Relaxed structures from a DFT study of Ir(CH3C(O)CHC(CH2)O)(CO)2 adsorbed on Si-terminated IrSi(011) (axes b < a < c)

They can include metastable forms and reference structures, such as a clean host or a free molecule. Learned potentials proposed many of the starting structures, and made any amorphous part.

A slab (C7H6Ir49O4Si48), relaxed in rev-vdW-DF2 with the first 48 atoms held:
114
Lattice="13.176 0 0 -5.5698 11.9409 0 0 0 25" pbc="T T F"
Si 6.923 2.416 6
Si -0.296 2.818 6
Si 2.237 5.401 6
Si 8.194 5.803 6
Si -2.449 8.386 6
Si 3.507 8.788 6
Si 6.04 11.371 6
Si -1.179 11.774 6
Ir 0.398 0.6 6.788
Ir 4.62 2.107 6.788
Ir 8.888 3.585 6.788
Ir -0.066 5.092 6.788
Ir 4.201 6.571 6.788
Ir 8.423 8.078 6.788
Ir -0.485 9.556 6.788
Ir 3.737 11.063 6.788
Ir 6.696 0.194 7.05
Ir 10.963 1.672 7.05
Ir 2.009 3.179 7.05
Ir 6.277 4.657 7.05
Ir -2.677 6.164 7.05
Ir 1.59 7.643 7.05
Ir 5.812 9.15 7.05
Ir -3.096 10.628 7.05
Si 2.703 0.961 7.837
Si 8.66 1.364 7.837
Si 11.193 3.947 7.837
Si 3.973 4.349 7.837
Si 6.506 6.932 7.837
Si -0.713 7.334 7.837
Si 1.82 9.917 7.837
Si 7.777 10.319 7.837
Si 12.434 0.724 8.916
Si 5.215 1.126 8.916
Si 7.747 3.709 8.916
Si 0.528 4.111 8.916
Si 3.061 6.694 8.916
Si 9.018 7.096 8.916
Si -1.625 9.68 8.916
Si 4.331 10.082 8.916
Ir 10.131 0.415 9.704
Ir 1.222 1.894 9.704
Ir 5.444 3.401 9.704
Ir 9.712 4.879 9.704
Ir 0.758 6.386 9.704
Ir 5.025 7.864 9.704
Ir -3.929 9.371 9.704
Ir 0.339 10.849 9.704
Ir 7.528 1.497 9.919
Ir -1.378 2.964 9.91
Ir 2.829 4.482 9.907
Ir 7.117 5.952 9.886
Ir -1.855 7.479 9.874
Ir 2.433 8.945 9.9
Ir -2.26 11.924 9.896
Ir 6.631 10.448 9.968
Si 3.511 2.259 10.736
Si -1.177 5.25 10.702
Si 4.809 5.652 10.678
Si 7.299 8.242 10.703
Si 0.133 8.62 10.715
Si -4.543 11.601 10.743
Si 9.519 2.644 10.759
Si 2.637 11.217 10.753
Si 0.077 2.098 11.905
Si 6.135 2.439 11.879
Si 8.608 5.09 11.893
Si 1.389 5.443 11.873
Si 3.986 8.129 11.918
Si -3.285 8.489 11.868
Si -0.758 11.094 11.876
Si 5.274 11.451 11.922
Ir 6.255 4.79 12.445
Ir -2.54 6.288 12.44
Ir 1.607 7.79 12.53
Ir 6.852 0.267 12.62
Ir 10.956 1.862 12.625
Ir 2.13 3.241 12.553
Ir -3.051 10.795 12.571
Ir 3.64 5.819 12.707
Ir 7.933 7.295 12.717
Ir 4.188 1.33 12.805
Ir 8.365 2.889 12.78
Ir -0.562 4.301 12.772
Ir -1.01 8.828 12.77
Ir 3.303 10.309 12.817
Ir 7.519 11.783 12.806
Ir 5.932 9.302 12.951
Si 9.096 0.657 13.441
Si 1.855 1.033 13.417
Si 4.397 3.616 13.38
Si -0.313 6.587 13.368
Si 0.969 9.97 13.389
Si 5.584 6.835 13.514
Si 10.3 4.129 13.642
Si 8.335 9.548 13.596
C 5.524 9.37 14.978
Ir 6.646 7.768 15.311
O 8.663 9.086 15.303
O 8.09 6.074 15.428
H -2.182 10.319 15.406
C 10.007 4.713 15.501
C 9.347 6.06 15.564
O 4.87 10.128 15.624
C -3.029 7.242 15.84
C -3.341 8.577 15.786
H 9.358 3.966 15.982
H -2.177 4.718 15.978
H -2.021 7.032 16.203
C -2.402 9.637 16.248
H -1.464 9.221 16.635
C 5.7 7.198 16.788
H -2.89 10.241 17.03
O 5.024 6.821 17.649

A slab (C7H6Ir49O4Si48), relaxed in rev-vdW-DF2 with the first 48 atoms held:
114
Lattice="13.176 0 0 -5.5698 11.9409 0 0 0 25" pbc="T T F"
Si 6.923 2.416 6
Si -0.296 2.818 6
Si 2.237 5.401 6
Si 8.194 5.803 6
Si -2.449 8.386 6
Si 3.507 8.788 6
Si 6.04 11.371 6
Si -1.179 11.774 6
Ir 0.398 0.6 6.788
Ir 4.62 2.107 6.788
Ir 8.888 3.585 6.788
Ir -0.066 5.092 6.788
Ir 4.201 6.571 6.788
Ir 8.423 8.078 6.788
Ir -0.485 9.556 6.788
Ir 3.737 11.063 6.788
Ir 6.696 0.194 7.05
Ir 10.963 1.672 7.05
Ir 2.009 3.179 7.05
Ir 6.277 4.657 7.05
Ir -2.677 6.164 7.05
Ir 1.59 7.643 7.05
Ir 5.812 9.15 7.05
Ir -3.096 10.628 7.05
Si 2.703 0.961 7.837
Si 8.66 1.364 7.837
Si 11.193 3.947 7.837
Si 3.973 4.349 7.837
Si 6.506 6.932 7.837
Si -0.713 7.334 7.837
Si 1.82 9.917 7.837
Si 7.777 10.319 7.837
Si 12.434 0.724 8.916
Si 5.215 1.126 8.916
Si 7.747 3.709 8.916
Si 0.528 4.111 8.916
Si 3.061 6.694 8.916
Si 9.018 7.096 8.916
Si -1.625 9.68 8.916
Si 4.331 10.082 8.916
Ir 10.131 0.415 9.704
Ir 1.222 1.894 9.704
Ir 5.444 3.401 9.704
Ir 9.712 4.879 9.704
Ir 0.758 6.386 9.704
Ir 5.025 7.864 9.704
Ir -3.929 9.371 9.704
Ir 0.339 10.849 9.704
Ir 7.521 1.502 9.9
Ir 7.115 5.953 9.908
Ir -1.856 7.486 9.883
Ir 2.416 8.925 9.904
Ir -2.262 11.916 9.902
Ir -1.382 2.972 10.049
Ir 2.835 4.477 9.95
Ir 6.664 10.497 9.977
Si 3.514 2.256 10.709
Si -1.187 5.294 10.664
Si 4.835 5.626 10.703
Si 7.306 8.239 10.721
Si 0.121 8.619 10.722
Si 2.615 11.225 10.665
Si -4.504 11.592 10.724
Si 9.494 2.631 10.767
Si 0.079 1.969 11.851
Si 6.118 2.437 11.859
Si 8.591 5.02 11.915
Si 1.391 5.401 11.851
Si 3.854 8.018 11.872
Si -3.3 8.41 11.866
Si -0.879 11.023 11.869
Si 5.126 11.392 11.871
Ir 6.742 0.199 12.473
Ir 6.276 4.764 12.547
Ir -2.559 6.174 12.455
Ir 5.887 9.145 12.546
Ir 1.529 7.718 12.571
Ir -3.16 10.739 12.614
Ir 2.055 3.222 12.654
Ir -0.583 4.111 12.694
Ir 3.646 5.773 12.727
Ir 7.951 7.224 12.748
Ir 3.2 10.2 12.672
Ir 7.365 11.673 12.748
Ir 4.128 1.293 12.752
Ir 8.354 2.797 12.801
Ir -1.064 8.796 12.757
Ir 10.952 1.701 12.885
Si 4.408 3.549 13.344
Si -0.391 6.538 13.274
Si 5.608 6.948 13.389
Si 8.162 9.483 13.435
Si 0.9 9.941 13.388
Si 8.841 0.517 13.491
Si 1.849 0.951 13.497
Si 10.32 4.017 13.674
C 10.691 0.807 14.687
C 1.465 3.156 14.738
C 0.159 3.961 14.771
O 1.337 1.681 14.997
H 0.46 4.992 15.041
O 9.553 0.382 15.128
Ir 12.482 0.9 15.131
C 10.871 4.319 15.535
C -0.995 3.601 15.649
H -2.202 5.412 15.604
H 2.665 4.714 15.661
H 3.379 3.073 15.767
C 2.439 3.647 15.797
H 10.179 3.949 16.302
C 7.125 11.482 16.345
O -0.922 2.619 16.451
H 1.989 3.5 16.795
O 7.175 10.571 17.061

A slab (C7H6Ir49O4Si48), relaxed in rev-vdW-DF2 with the first 48 atoms held:
114
Lattice="13.176 0 0 -5.5698 11.9409 0 0 0 25" pbc="T T F"
Si 6.923 2.416 6
Si -0.296 2.818 6
Si 2.237 5.401 6
Si 8.194 5.803 6
Si -2.449 8.386 6
Si 3.507 8.788 6
Si 6.04 11.371 6
Si -1.179 11.774 6
Ir 0.398 0.6 6.788
Ir 4.62 2.107 6.788
Ir 8.888 3.585 6.788
Ir -0.066 5.092 6.788
Ir 4.201 6.571 6.788
Ir 8.423 8.078 6.788
Ir -0.485 9.556 6.788
Ir 3.737 11.063 6.788
Ir 6.696 0.194 7.05
Ir 10.963 1.672 7.05
Ir 2.009 3.179 7.05
Ir 6.277 4.657 7.05
Ir -2.677 6.164 7.05
Ir 1.59 7.643 7.05
Ir 5.812 9.15 7.05
Ir -3.096 10.628 7.05
Si 2.703 0.961 7.837
Si 8.66 1.364 7.837
Si 11.193 3.947 7.837
Si 3.973 4.349 7.837
Si 6.506 6.932 7.837
Si -0.713 7.334 7.837
Si 1.82 9.917 7.837
Si 7.777 10.319 7.837
Si 12.434 0.724 8.916
Si 5.215 1.126 8.916
Si 7.747 3.709 8.916
Si 0.528 4.111 8.916
Si 3.061 6.694 8.916
Si 9.018 7.096 8.916
Si -1.625 9.68 8.916
Si 4.331 10.082 8.916
Ir 10.131 0.415 9.704
Ir 1.222 1.894 9.704
Ir 5.444 3.401 9.704
Ir 9.712 4.879 9.704
Ir 0.758 6.386 9.704
Ir 5.025 7.864 9.704
Ir -3.929 9.371 9.704
Ir 0.339 10.849 9.704
Ir 3.333 0.022 9.907
Ir -1.372 2.972 9.908
Ir 2.836 4.484 9.912
Ir 7.111 5.962 9.917
Ir -1.842 7.481 9.927
Ir 2.429 8.947 9.903
Ir 6.625 10.442 9.9
Ir 7.524 1.501 9.952
Si 9.516 2.655 10.733
Si -1.169 5.248 10.732
Si 4.82 5.633 10.734
Si 0.144 8.614 10.72
Si 2.623 11.223 10.74
Si -4.555 11.609 10.659
Si 3.498 2.283 10.756
Si 7.315 8.235 10.758
Si -0.799 11.023 11.799
Si 0.127 2.073 11.923
Si 6.114 2.46 11.872
Si 8.569 5.111 11.889
Si 1.441 5.399 11.886
Si 3.907 8.081 11.874
Si -3.302 8.428 11.915
Si 5.21 11.414 11.87
Ir -3.113 10.752 12.405
Ir 1.581 7.754 12.541
Ir 6.782 0.23 12.606
Ir 10.959 1.807 12.559
Ir 2.165 3.176 12.607
Ir 6.264 4.792 12.597
Ir -2.531 6.213 12.561
Ir 5.958 9.211 12.579
Ir 7.451 11.761 12.658
Ir 8.356 2.848 12.775
Ir -0.499 4.269 12.783
Ir 3.672 5.851 12.781
Ir 7.986 7.302 12.815
Ir -1.051 8.808 12.754
Ir 3.289 10.256 12.782
Ir 4.158 1.204 12.932
Si 9.068 0.606 13.414
Si 4.351 3.629 13.373
Si 10.331 4.006 13.4
Si -0.29 6.566 13.414
Si 5.648 7.008 13.421
Si 1.039 9.869 13.469
Si 1.803 0.911 13.634
Si 8.213 9.633 13.591
Ir -0.552 11.137 14.654
C 4.933 1.194 14.845
C 1.732 0.454 15.547
O 5.205 2.034 15.645
C 8.474 9.98 15.564
O -2.4 10.464 15.611
C -3.568 10.938 15.624
H 7.526 10.463 15.849
H 0.742 0.722 15.94
H 2.523 1.026 16.054
H 6.482 8.276 16.174
C 8.627 8.618 16.228
C 0.425 10.718 16.178
O -3.501 8.004 16.268
C 7.346 8.077 16.828
H 7.446 7.001 17.013
O 1.053 10.547 17.134
H 7.152 8.592 17.783

A slab (C7H6Ir49O4Si48), relaxed in rev-vdW-DF2 with the first 48 atoms held:
114
Lattice="13.176 0 0 -5.5698 11.9409 0 0 0 25" pbc="T T F"
Si 6.923 2.416 6
Si -0.296 2.818 6
Si 2.237 5.401 6
Si 8.194 5.803 6
Si -2.449 8.386 6
Si 3.507 8.788 6
Si 6.04 11.371 6
Si -1.179 11.774 6
Ir 0.398 0.6 6.788
Ir 4.62 2.107 6.788
Ir 8.888 3.585 6.788
Ir -0.066 5.092 6.788
Ir 4.201 6.571 6.788
Ir 8.423 8.078 6.788
Ir -0.485 9.556 6.788
Ir 3.737 11.063 6.788
Ir 6.696 0.194 7.05
Ir 10.963 1.672 7.05
Ir 2.009 3.179 7.05
Ir 6.277 4.657 7.05
Ir -2.677 6.164 7.05
Ir 1.59 7.643 7.05
Ir 5.812 9.15 7.05
Ir -3.096 10.628 7.05
Si 2.703 0.961 7.837
Si 8.66 1.364 7.837
Si 11.193 3.947 7.837
Si 3.973 4.349 7.837
Si 6.506 6.932 7.837
Si -0.713 7.334 7.837
Si 1.82 9.917 7.837
Si 7.777 10.319 7.837
Si 12.434 0.724 8.916
Si 5.215 1.126 8.916
Si 7.747 3.709 8.916
Si 0.528 4.111 8.916
Si 3.061 6.694 8.916
Si 9.018 7.096 8.916
Si -1.625 9.68 8.916
Si 4.331 10.082 8.916
Ir 10.131 0.415 9.704
Ir 1.222 1.894 9.704
Ir 5.444 3.401 9.704
Ir 9.712 4.879 9.704
Ir 0.758 6.386 9.704
Ir 5.025 7.864 9.704
Ir -3.929 9.371 9.704
Ir 0.339 10.849 9.704
Ir 7.52 1.5 9.909
Ir -1.375 2.983 9.914
Ir 2.835 4.49 9.917
Ir 7.125 5.965 9.908
Ir -1.855 7.47 9.911
Ir 2.428 8.944 9.889
Ir 6.639 10.455 9.92
Ir -2.262 11.916 9.903
Si 3.533 2.257 10.699
Si 9.487 2.66 10.725
Si -1.195 5.267 10.748
Si 4.855 5.625 10.681
Si 0.125 8.62 10.73
Si 2.626 11.219 10.738
Si -4.542 11.592 10.745
Si 7.311 8.245 10.756
Si 1.373 5.471 11.847
Si 0.077 2.064 11.862
Si 6.095 2.483 11.918
Si 8.593 5.122 11.894
Si 3.918 8.117 11.868
Si -3.238 8.44 11.898
Si -0.793 11.048 11.898
Si 5.248 11.412 11.887
Ir 10.945 1.823 12.532
Ir 2.087 3.229 12.452
Ir 1.607 7.805 12.505
Ir 6.821 0.259 12.566
Ir 6.258 4.807 12.567
Ir 3.646 5.825 12.645
Ir -2.503 6.231 12.623
Ir 5.951 9.209 12.634
Ir -3.091 10.78 12.599
Ir 4.155 1.322 12.743
Ir 8.351 2.868 12.792
Ir -0.502 4.287 12.778
Ir 7.992 7.296 12.804
Ir -0.999 8.782 12.801
Ir 3.298 10.284 12.808
Ir 7.484 11.802 12.782
Si 9.074 0.627 13.393
Si 10.336 4.023 13.405
Si 5.62 6.966 13.403
Si 8.216 9.571 13.431
Si 0.966 9.962 13.409
Si 4.329 3.616 13.512
Si 1.853 1.037 13.55
Si -0.234 6.567 13.625
H 2.131 5.36 14.329
Ir 1.72 2.844 15.166
O 3.835 3.642 15.23
O 0.092 6.445 15.338
C -0.071 2.524 15.434
C 2.154 5.282 15.424
O 12.04 2.309 15.832
C 3.471 4.854 15.905
C 1.1 5.931 16.045
C 4.311 5.384 16.797
C 2.075 2.16 16.901
H 5.26 4.901 17.024
H 4.059 6.316 17.3
C 0.945 6.092 17.519
H -0.073 5.802 17.82
H 1.072 7.153 17.791
O 2.335 1.651 17.901
H 1.684 5.495 18.066

A slab (C7H6Ir49O4Si48), relaxed in rev-vdW-DF2 with the first 48 atoms held:
114
Lattice="13.176 0 0 -5.5698 11.9409 0 0 0 25" pbc="T T F"
Si 6.923 2.416 6
Si -0.296 2.818 6
Si 2.237 5.401 6
Si 8.194 5.803 6
Si -2.449 8.386 6
Si 3.507 8.788 6
Si 6.04 11.371 6
Si -1.179 11.774 6
Ir 0.398 0.6 6.788
Ir 4.62 2.107 6.788
Ir 8.888 3.585 6.788
Ir -0.066 5.092 6.788
Ir 4.201 6.571 6.788
Ir 8.423 8.078 6.788
Ir -0.485 9.556 6.788
Ir 3.737 11.063 6.788
Ir 6.696 0.194 7.05
Ir 10.963 1.672 7.05
Ir 2.009 3.179 7.05
Ir 6.277 4.657 7.05
Ir -2.677 6.164 7.05
Ir 1.59 7.643 7.05
Ir 5.812 9.15 7.05
Ir -3.096 10.628 7.05
Si 2.703 0.961 7.837
Si 8.66 1.364 7.837
Si 11.193 3.947 7.837
Si 3.973 4.349 7.837
Si 6.506 6.932 7.837
Si -0.713 7.334 7.837
Si 1.82 9.917 7.837
Si 7.777 10.319 7.837
Si 12.434 0.724 8.916
Si 5.215 1.126 8.916
Si 7.747 3.709 8.916
Si 0.528 4.111 8.916
Si 3.061 6.694 8.916
Si 9.018 7.096 8.916
Si -1.625 9.68 8.916
Si 4.331 10.082 8.916
Ir 10.131 0.415 9.704
Ir 1.222 1.894 9.704
Ir 5.444 3.401 9.704
Ir 9.712 4.879 9.704
Ir 0.758 6.386 9.704
Ir 5.025 7.864 9.704
Ir -3.929 9.371 9.704
Ir 0.339 10.849 9.704
Ir 7.516 1.513 9.935
Ir -1.372 2.964 9.875
Ir 2.835 4.497 9.912
Ir 7.106 5.953 9.906
Ir -1.852 7.47 9.894
Ir 6.637 10.454 9.907
Ir -2.256 11.931 9.911
Ir 2.434 8.954 10.025
Si 3.511 2.27 10.737
Si 9.518 2.656 10.691
Si -1.164 5.259 10.686
Si 4.812 5.633 10.736
Si 7.316 8.232 10.725
Si 2.582 11.279 10.744
Si -4.553 11.598 10.726
Si 0.138 8.595 10.763
Si 0.126 2.089 11.857
Si 6.11 2.451 11.875
Si 8.561 5.111 11.874
Si 1.403 5.512 11.922
Si 3.856 8.047 11.893
Si -3.261 8.432 11.866
Si -0.761 11.064 11.891
Si 5.225 11.415 11.879
Ir 10.991 1.84 12.492
Ir -2.551 6.205 12.491
Ir 5.933 9.197 12.542
Ir 2.146 3.247 12.563
Ir 6.268 4.799 12.568
Ir -3.086 10.771 12.557
Ir 6.839 0.259 12.677
Ir 8.356 2.857 12.714
Ir -0.516 4.269 12.68
Ir 3.26 10.239 12.725
Ir 4.174 1.307 12.799
Ir 3.672 5.816 12.802
Ir 7.979 7.293 12.791
Ir 1.597 7.764 12.847
Ir -1.032 8.793 12.751
Ir 7.475 11.799 12.785
Si 9.188 0.707 13.424
Si 1.845 1.026 13.408
Si 4.397 3.582 13.416
Si 10.339 4.007 13.378
Si 5.648 6.989 13.414
Si 8.196 9.573 13.396
Si -0.382 6.503 13.572
Si 0.893 10.008 13.551
C 1.918 7.757 15.057
H 2.887 8.277 15.103
Ir 2.581 11.517 15.08
O -0.436 6.099 15.267
O 0.807 9.863 15.341
H 1.974 6.736 15.444
C 0.877 8.551 15.656
C 4.015 10.886 16.119
C 7.418 0.927 16.181
C -0.794 6.889 16.277
H -2.846 6.363 16.401
C -0.187 8.105 16.473
O 4.936 10.553 16.733
O 7.035 1.805 16.826
C -1.962 6.404 17.061
H -0.67 8.845 17.114
H -1.773 5.374 17.4
H -2.175 7.044 17.924
